Relaxed structures from a DFT study of an O vacancy in a stack of amorphous Al2O3 between W(110) electrodes with 6.2 more O per nm²

They can include metastable forms and reference structures, such as a clean host or a free molecule. Learned potentials proposed many of the starting structures, and made any amorphous part.

A periodic cell (Al66O112W80), relaxed in r2SCAN:
258
Lattice="10.3903 0 0 -0.9665 10.9352 0 0.2203 -0.4904 27.9733" pbc="T T T"
W 0.664 0.264 -0.002
W 0.187 5.721 0.013
W 5.226 6.947 0.031
W 5.059 9.595 0.005
W 3.175 2.225 0.132
W 0.559 2.857 0.054
W 5.683 4.154 0.091
W 2.688 7.64 0.076
W 6.565 7.996 2.144
W 8.974 10.063 2.135
W 4.632 0.474 2.204
W 1.983 1.166 2.232
W 9.677 1.875 2.186
W 7.062 2.519 2.217
W 4.367 3.226 2.239
W 1.708 3.931 2.193
W 9.443 4.611 2.17
W 6.796 5.255 2.196
W 1.474 6.656 2.2
W 9.227 7.337 2.176
W 1.243 9.383 2.182
W 6.301 10.71 2.153
W 4.132 5.951 2.258
W 3.897 8.683 2.257
W 0.748 0.146 4.435
W 8.496 0.827 4.43
W 0.51 2.886 4.447
W 8.234 3.574 4.448
W 0.258 5.62 4.433
W 8.002 6.299 4.419
W 0.014 8.364 4.425
W 7.756 9.034 4.402
W 5.098 9.712 4.438
W 5.822 1.511 4.457
W 3.169 2.184 4.463
W 5.598 4.243 4.471
W 2.928 4.931 4.461
W 5.351 6.968 4.46
W 2.672 7.673 4.468
W 2.432 10.399 4.48
W 9.214 7.338 6.63
W 6.538 8.006 6.633
W 6.309 10.766 6.633
W 4.627 0.495 6.739
W 9.69 1.878 6.694
W 7.064 2.549 6.687
W 4.368 3.217 6.702
W 1.69 3.907 6.672
W 9.451 4.611 6.695
W 6.799 5.269 6.747
W 4.126 5.964 6.71
W 1.471 6.636 6.668
W 3.866 8.697 6.711
W 1.246 9.402 6.725
W 8.969 10.098 6.674
W 1.965 1.166 6.756
W 2.837 4.876 8.849
W -0.055 8.321 8.772
W 7.807 9.098 8.751
W 5.273 9.736 8.787
W 8.463 0.974 8.898
W 5.752 1.546 8.916
W 3.157 2.212 8.851
W 5.616 4.154 8.887
W 0.15 5.715 8.905
W 7.989 6.442 8.891
W 5.338 7.107 8.9
W 2.576 7.675 8.941
W 0.744 0.21 9.047
W 0.496 2.86 9.006
W 8.235 3.677 9.001
W 2.399 10.296 9.126
O 4.449 5.244 10.14
O 6.796 0.445 10.249
O 1.803 6.023 10.182
O 9.292 9.474 10.215
O 2.147 3.452 10.288
O 4.214 1.164 10.443
O 10.022 1.367 10.445
O -0.304 4.206 10.356
O 6.759 6.631 10.434
O 2.013 -0.171 10.594
O 7.051 3.849 10.569
O 2.688 8.883 10.856
Al 4.404 8.383 10.988
Al 1.096 4.361 11.63
Al 6.924 -0.024 11.92
Al 4.283 5.336 11.87
Al 1.248 9.577 11.929
Al 8.792 9.616 11.925
O 8.624 -0.034 12.201
Al 4.066 1.082 12.232
Al 6.866 6.879 12.218
O 4.934 6.965 12.183
O 8.27 8.004 12.215
O 5.313 9.312 12.219
Al 9.778 1.538 12.311
Al 7.236 3.955 12.406
O 0.795 2.755 12.509
O 5.383 4.199 12.53
O 0.739 7.943 12.475
O 2.721 5.258 12.621
O 7.992 5.562 12.645
O 8.324 2.539 12.71
O 0.34 5.549 12.726
Al 9.472 6.755 12.789
O 5.752 0.869 12.925
O -0.274 10.308 12.86
O 2.424 10.51 12.955
O 3.498 2.512 13.153
Al 1.784 6.692 13.188
Al 5.003 8.231 13.663
O 3.23 8.03 13.833
Al 1.847 2.529 13.877
Al 4.922 3.397 14.088
O 6.449 7.262 14.086
O 9.863 1.167 14.189
O 6.776 3.641 14.296
Al 8.376 2.118 14.494
O 9.309 7.327 14.52
Al 2.493 9.513 14.466
Al 0.697 -0.122 14.714
Al 5.749 0.352 14.673
O 5.366 9.576 14.831
O 2.03 1.092 14.878
O 1.553 6.519 15.036
O 0.884 9.241 15.042
O 4.852 1.917 15.217
O 1.466 3.675 15.213
O 4.114 4.508 15.318
Al 7.726 7.335 15.289
O 7.169 1.156 15.438
O 8.95 3.469 15.516
Al 2.434 5.096 15.561
Al 0.287 7.677 15.586
O 3.296 10.576 15.627
Al 7.497 4.418 15.713
Al 3.335 1.11 16.076
Al 0.064 3.559 16.392
O 7.916 5.965 16.362
O 7.365 8.67 16.408
O -0.78 10.535 16.425
Al 5.667 9.133 16.539
Al 6.118 2.042 16.691
O 6.278 3.783 16.762
Al 4.616 4.274 17.132
O 4.48 8.017 17.133
O 0.193 5.112 17.234
O 9.795 7.783 17.153
O 2.84 5.23 17.309
Al 8.768 9.278 17.338
O 0.107 2.287 17.47
O 4.361 2.33 17.493
O 2.407 0.728 17.566
Al 0.505 0.702 17.92
Al 9.103 6.118 17.95
O 5.369 10.211 17.93
O 7.103 1.71 18.081
Al 3.775 6.749 18.136
O 5.189 5.616 18.2
O 2.413 8.273 18.396
O 8.253 10.534 18.452
Al 1.454 5.257 18.618
Al 3.881 9.347 18.605
O 8.207 4.57 18.675
Al 3.534 1.336 18.758
Al 7.64 0.23 18.92
O 7.835 6.953 19.099
Al 7.695 2.963 19.212
Al 6.635 5.399 19.265
O 0.213 6.425 19.294
Al 0.995 8.063 19.449
O 4.181 -0.106 19.604
O 2.901 6.062 19.578
O -0.053 9.385 19.628
O 0.961 1.101 19.737
O 6.083 3.615 19.746
O 0.914 4.078 19.821
O 4.554 8.26 19.913
O 3.324 2.585 19.96
O 8.461 1.643 20.063
Al 1.578 2.593 20.409
O 6.183 10.512 20.599
Al 0.887 -0.306 20.817
Al 3.336 7.217 20.824
Al -0.184 5.214 20.863
Al 7.87 7.147 20.883
Al 4.838 3.195 20.965
O 6.481 6.009 20.994
O 1.762 7.992 21.102
Al 5.495 9.007 21.296
Al 4.017 0.07 21.437
O 9.014 4.083 21.42
Al 8.313 0.658 21.475
O 9.459 6.798 21.532
O 3.939 4.555 21.796
O 9.807 -0.272 21.851
O 2.265 0.173 21.914
O 4.837 1.608 21.868
O 7.184 8.472 21.89
O 1.14 5.554 22.038
O 3.996 9.655 22.13
O 1.665 2.765 22.174
O 6.172 3.751 22.339
O 4.398 7.17 22.251
Al 5.408 5.547 22.395
Al 0.698 7.302 22.402
Al 2.329 4.388 22.528
Al 7.923 3.49 22.559
O 7.598 1.712 22.681
Al 8.477 9.225 23.067
Al 5.889 2.032 23.285
O -0.187 8.622 23.259
Al 1.53 1.338 23.4
Al 3.634 8.427 23.515
O 2.16 7.25 23.715
O 5.962 5.871 24.063
O 0.027 2.156 24.22
O 7.594 10.417 24.162
O 5.708 0.501 24.256
O 3.091 1.645 24.276
O 8.04 3.803 24.308
O 2.575 4.541 24.262
O 0.944 -0.076 24.434
O 5.299 8.657 24.356
O 2.536 9.665 24.394
O 5.28 3.144 24.629
O -0.097 5.351 24.681
Al 0.782 9.253 24.781
Al 5.947 10.274 24.833
Al 4.069 0.305 24.913
Al 9.719 3.641 24.933
Al 1.584 6.043 24.943
Al 6.63 7.365 24.874
Al 3.541 3.242 25.004
Al 9.777 0.583 25.112
Al 6.497 4.486 25.204
Al 9.215 6.733 25.436
O 0.457 7.586 25.594
O 7.683 5.787 25.887
O 8.666 1.571 26.181
O 5.134 4.868 26.544
O 8.796 10.208 26.545
O 6.882 -0.358 26.604
O 2.756 3.006 26.562
O 2.189 5.74 26.612
O 6.321 7.896 26.631
O 1.047 9.699 26.63
O 4.268 0.492 26.655
O 10.182 3.602 26.68
W 8.366 2.923 27.843
W 0.259 7.856 27.78
W 8.643 0.352 27.873
W 3.226 4.467 27.941
W 8.217 5.771 27.911
W 8.12 8.421 27.895
W 5.955 1.001 27.961
W 2.66 9.768 27.962

A periodic cell (Al66O112W80), relaxed in HSE06:
258
Lattice="10.3903 0 0 -0.9665 10.9352 0 0.2203 -0.4904 27.9733" pbc="T T T"
W 0.657 0.254 0.011
W 0.187 5.71 0.018
W 5.227 6.95 0.044
W 5.057 9.59 0.013
W 2.435 10.254 -0.001
W 3.18 2.223 0.143
W 0.559 2.855 0.062
W 5.686 4.154 0.102
W 2.687 7.629 0.085
W 6.565 7.997 2.148
W 8.974 10.062 2.136
W 4.635 0.474 2.208
W 1.987 1.166 2.233
W 9.677 1.876 2.19
W 7.068 2.522 2.221
W 4.366 3.225 2.241
W 1.706 3.931 2.196
W 9.447 4.615 2.172
W 6.797 5.253 2.198
W 1.472 6.655 2.203
W 9.226 7.336 2.181
W 1.245 9.384 2.184
W 6.301 10.708 2.157
W 4.131 5.949 2.258
W 3.895 8.681 2.26
W 0.749 0.144 4.43
W 8.499 0.826 4.427
W 0.51 2.887 4.444
W 8.231 3.577 4.449
W 0.257 5.62 4.433
W 8.005 6.3 4.418
W 0.012 8.365 4.423
W 7.753 9.035 4.404
W 5.097 9.714 4.435
W 5.822 1.512 4.457
W 3.168 2.185 4.46
W 5.599 4.245 4.47
W 2.927 4.931 4.46
W 5.351 6.967 4.462
W 2.669 7.676 4.466
W 2.43 10.399 4.48
W 9.216 7.34 6.626
W 6.538 8.007 6.626
W 6.308 10.765 6.629
W 4.63 0.499 6.732
W 9.687 1.88 6.685
W 7.063 2.552 6.678
W 4.369 3.219 6.699
W 1.69 3.914 6.664
W 9.447 4.613 6.699
W 4.122 5.971 6.702
W 1.47 6.638 6.659
W 3.865 8.699 6.707
W 1.248 9.406 6.719
W 8.968 10.101 6.666
W 1.967 1.171 6.751
W 6.8 5.272 6.75
W 7.815 9.088 8.736
W 3.154 2.22 8.832
W 2.843 4.88 8.839
W -0.06 8.327 8.761
W 5.283 9.742 8.774
W 8.454 0.99 8.89
W 5.749 1.542 8.905
W 5.616 4.159 8.877
W 0.162 5.725 8.888
W 7.981 6.467 8.899
W 5.34 7.112 8.891
W 2.576 7.683 8.934
W 0.735 0.213 9.033
W 0.493 2.866 8.991
W 8.226 3.655 8.994
W 2.397 10.299 9.118
O 4.448 5.246 10.124
O 6.787 0.434 10.225
O 1.808 6.027 10.154
O 9.295 9.487 10.189
O 2.133 3.461 10.254
O 10.077 4.217 10.321
O 4.209 1.161 10.416
O 10.027 1.382 10.421
O 6.75 6.636 10.426
O 2.008 -0.169 10.567
O 7.052 3.889 10.551
O 2.689 8.898 10.826
Al 4.405 8.385 10.978
Al 1.092 4.376 11.604
Al 6.92 -0.027 11.898
Al 4.283 5.346 11.855
Al 1.241 9.584 11.905
Al 8.789 9.633 11.899
O 8.62 -0.017 12.172
Al 4.063 1.085 12.212
Al 6.863 6.9 12.209
O 4.932 6.972 12.178
O 8.271 8.021 12.197
O 5.315 9.311 12.211
Al 9.771 1.557 12.292
Al 7.23 3.977 12.393
O 0.793 2.774 12.492
O 5.378 4.211 12.528
O 0.742 7.956 12.466
O 2.714 5.269 12.592
O 7.985 5.583 12.636
O 8.318 2.56 12.697
O 0.335 5.567 12.696
Al 9.468 6.771 12.772
O -0.28 10.318 12.84
O 5.745 0.862 12.906
O 2.413 10.519 12.929
O 3.497 2.514 13.139
Al 1.778 6.697 13.174
Al 4.998 8.24 13.657
O 3.226 8.04 13.819
Al 1.843 2.546 13.861
Al 4.918 3.406 14.085
O 6.449 7.278 14.075
O 9.855 1.179 14.162
O 6.774 3.654 14.289
Al 2.479 9.522 14.436
Al 8.366 2.13 14.475
O 9.303 7.333 14.504
Al 0.693 -0.107 14.692
Al 5.74 0.354 14.657
O 5.354 9.577 14.835
O 2.022 1.11 14.866
O 1.547 6.524 15.023
O 0.875 9.251 15.023
O 4.846 1.923 15.209
O 1.453 3.687 15.201
O 4.097 4.508 15.319
Al 7.725 7.336 15.28
O 7.158 1.166 15.417
O 8.942 3.462 15.52
Al 2.419 5.103 15.568
Al 0.279 7.686 15.567
O 3.283 10.585 15.594
Al 7.495 4.417 15.714
Al 3.329 1.113 16.064
Al 0.06 3.56 16.39
O 7.915 5.965 16.351
O 7.357 8.67 16.398
O -0.783 10.546 16.404
Al 5.659 9.13 16.54
Al 6.11 2.046 16.676
O 6.268 3.784 16.753
Al 4.608 4.274 17.129
O 9.783 7.788 17.134
O 0.19 5.108 17.242
O 4.48 8.019 17.154
O 2.833 5.241 17.313
Al 8.766 9.289 17.308
O 0.127 2.289 17.462
O 4.353 2.332 17.485
O 2.414 0.723 17.558
Al 0.512 0.704 17.91
O 5.373 10.204 17.934
Al 9.097 6.116 17.953
O 7.091 1.705 18.069
O 5.182 5.607 18.208
Al 3.772 6.748 18.15
O 2.425 8.269 18.425
O 8.265 10.537 18.435
Al 1.45 5.26 18.629
Al 3.895 9.339 18.625
O 8.19 4.559 18.666
Al 3.535 1.332 18.755
Al 7.647 0.229 18.911
O 7.835 6.931 19.116
Al 7.675 2.957 19.203
Al 6.631 5.393 19.277
O 0.214 6.427 19.295
Al 1.004 8.059 19.473
O 4.186 -0.106 19.608
O 2.902 6.06 19.59
O -0.037 9.385 19.647
O 0.971 1.105 19.735
O 6.079 3.611 19.76
O 0.924 4.081 19.838
O 4.564 8.256 19.933
O 8.448 1.639 20.048
O 3.332 2.574 19.967
Al 1.59 2.591 20.421
O 6.197 10.506 20.595
Al 0.894 -0.298 20.82
Al 3.34 7.216 20.836
Al -0.18 5.208 20.882
Al 7.872 7.132 20.898
Al 4.838 3.19 20.98
O 6.478 6.003 21.009
O 1.766 7.979 21.123
Al 5.505 9.012 21.305
Al 4.021 0.07 21.442
O 9.011 4.084 21.43
Al 8.313 0.662 21.466
O 9.465 6.791 21.54
O 3.938 4.546 21.814
O 9.809 -0.265 21.851
O 2.268 0.177 21.919
O 4.839 1.604 21.882
O 7.193 8.469 21.897
O 1.138 5.546 22.062
O 4.001 9.653 22.137
O 1.668 2.759 22.187
O 4.389 7.159 22.27
O 6.169 3.746 22.354
Al 5.407 5.539 22.415
Al 0.698 7.295 22.419
Al 2.329 4.382 22.548
Al 7.92 3.489 22.566
O 7.596 1.711 22.674
Al 8.484 9.239 23.067
Al 5.89 2.032 23.298
O -0.192 8.614 23.272
Al 1.535 1.333 23.42
Al 3.636 8.425 23.525
O 2.151 7.253 23.737
O 5.962 5.859 24.084
O 0.034 2.146 24.246
O 7.603 10.414 24.177
O 5.716 0.498 24.272
O 3.094 1.638 24.297
O 8.039 3.791 24.317
O 2.575 4.535 24.28
O 0.95 -0.088 24.448
O 5.303 8.655 24.368
O 2.54 9.661 24.411
O 5.275 3.139 24.642
O -0.101 5.336 24.708
Al 0.787 9.237 24.791
Al 5.955 10.268 24.847
Al 4.078 0.3 24.929
Al 6.633 7.353 24.893
Al 3.54 3.237 25.026
Al 9.71 3.626 24.957
Al 1.575 6.035 24.96
Al 9.789 0.574 25.138
Al 6.497 4.47 25.23
Al 9.214 6.723 25.456
O 0.455 7.574 25.611
O 7.676 5.779 25.905
O 8.669 1.562 26.198
O 6.884 -0.362 26.621
O 2.743 2.998 26.583
O 5.103 4.857 26.575
O 2.186 5.735 26.633
O 8.788 10.197 26.57
O 4.271 0.484 26.675
O 10.177 3.592 26.705
O 6.314 7.891 26.653
O 1.034 9.666 26.658
W 0.262 7.857 27.785
W 8.636 0.351 27.877
W 8.366 2.908 27.853
W 3.229 4.465 27.945
W 8.221 5.778 27.913
W 8.118 8.417 27.9
W 5.949 0.99 27.969

A periodic cell (Al66O112W80, net moment 0.8 μB), relaxed in HSE06:
258
Lattice="10.3903 0 0 -0.9665 10.9352 0 0.2203 -0.4904 27.9733" pbc="T T T"
W 0.655 0.236 0.02
W 5.729 1.491 0
W 0.18 5.657 0.011
W 7.962 6.27 0.008
W 5.053 9.598 0.033
W 2.428 10.255 0.004
W 3.173 2.221 0.137
W 0.547 2.821 0.11
W 5.7 4.175 0.097
W 5.25 6.952 0.07
W 2.678 7.63 0.086
W 8.969 10.057 2.149
W 4.632 0.474 2.214
W 1.992 1.154 2.249
W 9.676 1.87 2.195
W 7.068 2.526 2.22
W 4.368 3.223 2.245
W 1.714 3.926 2.212
W 9.449 4.61 2.188
W 6.794 5.25 2.219
W 1.476 6.645 2.207
W 9.221 7.327 2.186
W 6.553 8.005 2.181
W 1.242 9.375 2.194
W 6.302 10.711 2.163
W 4.131 5.946 2.264
W 3.892 8.681 2.268
W 0.747 0.142 4.435
W 8.494 0.825 4.44
W 0.257 5.618 4.441
W 8.004 6.295 4.432
W 0.011 8.36 4.432
W 7.752 9.032 4.412
W 5.092 9.715 4.446
W 5.822 1.509 4.46
W 3.169 2.183 4.467
W 0.508 2.884 4.454
W 8.23 3.573 4.455
W 5.596 4.242 4.478
W 2.927 4.927 4.468
W 5.347 6.966 4.471
W 2.67 7.671 4.471
W 2.431 10.395 4.49
W 9.215 7.339 6.634
W 6.536 8.005 6.634
W 6.308 10.764 6.635
W 4.628 0.497 6.739
W 9.687 1.879 6.692
W 7.059 2.55 6.684
W 4.368 3.216 6.703
W 1.69 3.914 6.67
W 9.447 4.611 6.708
W 4.123 5.969 6.711
W 1.47 6.637 6.666
W 3.864 8.698 6.715
W 1.246 9.404 6.725
W 8.967 10.098 6.674
W 1.965 1.169 6.758
W 6.797 5.27 6.757
W 7.814 9.086 8.742
W 3.153 2.219 8.836
W 2.841 4.878 8.845
W -0.06 8.326 8.769
W 5.28 9.736 8.78
W 8.451 0.995 8.896
W 5.749 1.54 8.908
W 5.614 4.156 8.887
W 0.158 5.724 8.893
W 7.98 6.467 8.905
W 5.337 7.109 8.898
W 2.571 7.68 8.943
W 0.734 0.212 9.038
W 0.491 2.864 8.996
W 8.223 3.645 8.997
W 2.394 10.296 9.123
O 4.445 5.244 10.131
O 6.786 0.432 10.227
O 1.802 6.015 10.169
O 9.292 9.488 10.195
O 2.131 3.457 10.259
O 10.07 4.216 10.323
O 4.207 1.158 10.418
O 10.029 1.381 10.426
O 6.748 6.636 10.433
O 2.006 -0.167 10.573
O 7.049 3.9 10.554
O 2.687 8.897 10.834
Al 4.405 8.39 10.98
Al 1.09 4.386 11.599
Al 6.919 -0.026 11.9
Al 4.281 5.352 11.86
Al 1.241 9.586 11.908
Al 8.787 9.638 11.904
O 8.619 -0.011 12.178
Al 4.061 1.087 12.212
Al 6.862 6.904 12.213
O 4.931 6.976 12.183
O 8.268 8.027 12.204
O 5.314 9.314 12.217
Al 9.77 1.566 12.291
Al 7.23 3.984 12.392
O 0.79 2.784 12.491
O 5.378 4.217 12.53
O 0.739 7.961 12.473
O 2.717 5.275 12.607
O 7.985 5.588 12.643
O 8.317 2.567 12.695
O 0.335 5.572 12.698
Al 9.468 6.777 12.773
O -0.281 10.32 12.845
O 5.744 0.865 12.905
O 2.412 10.522 12.933
O 3.497 2.518 13.137
Al 1.777 6.702 13.177
Al 4.996 8.242 13.659
O 3.225 8.044 13.825
Al 1.842 2.553 13.857
Al 4.917 3.409 14.08
O 6.445 7.281 14.081
O 9.856 1.19 14.162
O 6.773 3.657 14.29
Al 2.48 9.527 14.44
Al 8.365 2.137 14.473
O 9.302 7.339 14.507
Al 0.693 -0.1 14.686
Al 5.74 0.357 14.654
O 5.354 9.58 14.836
O 2.022 1.118 14.864
O 1.545 6.531 15.027
O 0.876 9.257 15.029
O 4.848 1.928 15.203
O 1.453 3.695 15.197
O 4.098 4.512 15.319
Al 7.724 7.342 15.279
O 7.159 1.169 15.414
O 8.939 3.469 15.519
Al 2.421 5.109 15.56
Al 0.278 7.693 15.568
O 3.285 10.592 15.596
Al 7.492 4.424 15.711
Al 3.331 1.121 16.059
Al 0.059 3.571 16.381
O 7.913 5.972 16.351
O 7.355 8.674 16.401
O -0.788 10.553 16.397
Al 5.657 9.134 16.54
Al 6.108 2.053 16.666
O 6.266 3.791 16.753
Al 4.606 4.28 17.125
O 9.783 7.795 17.137
O 0.186 5.116 17.239
O 4.47 8.03 17.16
O 2.83 5.246 17.31
Al 8.765 9.296 17.305
O 0.132 2.301 17.453
O 4.347 2.334 17.477
O 2.414 0.721 17.551
Al 0.515 0.714 17.891
Al 9.092 6.122 17.949
O 5.377 10.206 17.935
O 7.085 1.71 18.06
Al 3.764 6.75 18.148
O 5.177 5.615 18.204
O 2.419 8.272 18.434
O 8.267 10.547 18.431
Al 1.445 5.263 18.622
Al 3.894 9.339 18.618
Al 3.534 1.329 18.748
O 8.186 4.57 18.659
Al 7.647 0.237 18.899
O 7.829 6.939 19.115
Al 7.669 2.968 19.188
Al 6.625 5.401 19.273
O 0.206 6.425 19.296
Al 0.995 8.055 19.477
O 4.186 -0.107 19.603
O 2.894 6.066 19.588
O 0.982 1.113 19.715
O -0.05 9.378 19.651
O 6.077 3.617 19.75
O 0.929 4.081 19.832
O 4.564 8.262 19.934
O 8.447 1.652 20.029
O 3.339 2.566 19.965
Al 1.598 2.594 20.413
O 6.204 10.516 20.592
Al 0.909 -0.283 20.793
Al 3.329 7.226 20.832
Al -0.184 5.2 20.875
Al 7.869 7.131 20.896
Al 4.847 3.182 20.976
O 6.471 6.011 21.009
O 1.747 7.975 21.133
Al 5.509 9.022 21.297
Al 4.027 0.068 21.437
Al 8.31 0.691 21.448
O 9.004 4.075 21.415
O 9.456 6.777 21.54
O 9.82 -0.222 21.823
O 3.935 4.534 21.793
O 2.272 0.168 21.907
O 4.854 1.596 21.877
O 7.208 8.482 21.898
O 1.125 5.532 22.066
O 4.005 9.649 22.135
O 1.67 2.748 22.18
O 6.172 3.742 22.344
O 4.373 7.15 22.265
Al 5.389 5.529 22.402
Al 0.676 7.279 22.429
Al 2.33 4.373 22.534
Al 7.923 3.499 22.57
O 7.609 1.715 22.68
Al 8.502 9.319 22.993
Al 5.902 2.014 23.301
O -0.258 8.572 23.302
Al 1.543 1.315 23.415
Al 3.618 8.415 23.515
O 2.138 7.244 23.724
O 5.908 5.829 24.078
O 0.039 2.106 24.232
O 7.602 10.377 24.172
O 5.719 0.47 24.265
O 3.108 1.627 24.282
O 8.064 3.801 24.32
O 2.618 4.533 24.258
O 0.948 -0.118 24.429
O 5.273 8.623 24.386
O 2.525 9.648 24.403
O 5.317 3.122 24.647
O -0.049 5.262 24.743
Al 0.773 9.205 24.811
Al 4.077 0.282 24.93
Al 5.951 10.236 24.859
Al 3.582 3.231 25
Al 9.721 3.558 24.983
Al 1.621 6.005 24.954
Al 6.5 7.28 24.973
Al 9.797 0.547 25.144
Al 6.538 4.463 25.251
O 0.488 7.531 25.615
Al 9.38 6.515 25.727
O 7.652 5.94 25.779
O 8.681 1.563 26.185
O 6.884 -0.356 26.626
O 2.838 3.015 26.56
O 5.108 4.886 26.582
O 2.222 5.732 26.628
O 8.78 10.183 26.565
O 4.272 0.48 26.675
O -0.138 3.526 26.707
O 6.304 7.932 26.666
O 1.028 9.659 26.655
W 8.378 2.934 27.839
W 0.275 7.846 27.842
W 8.637 0.353 27.879
W 3.229 4.456 27.95
W 8.124 8.444 27.904
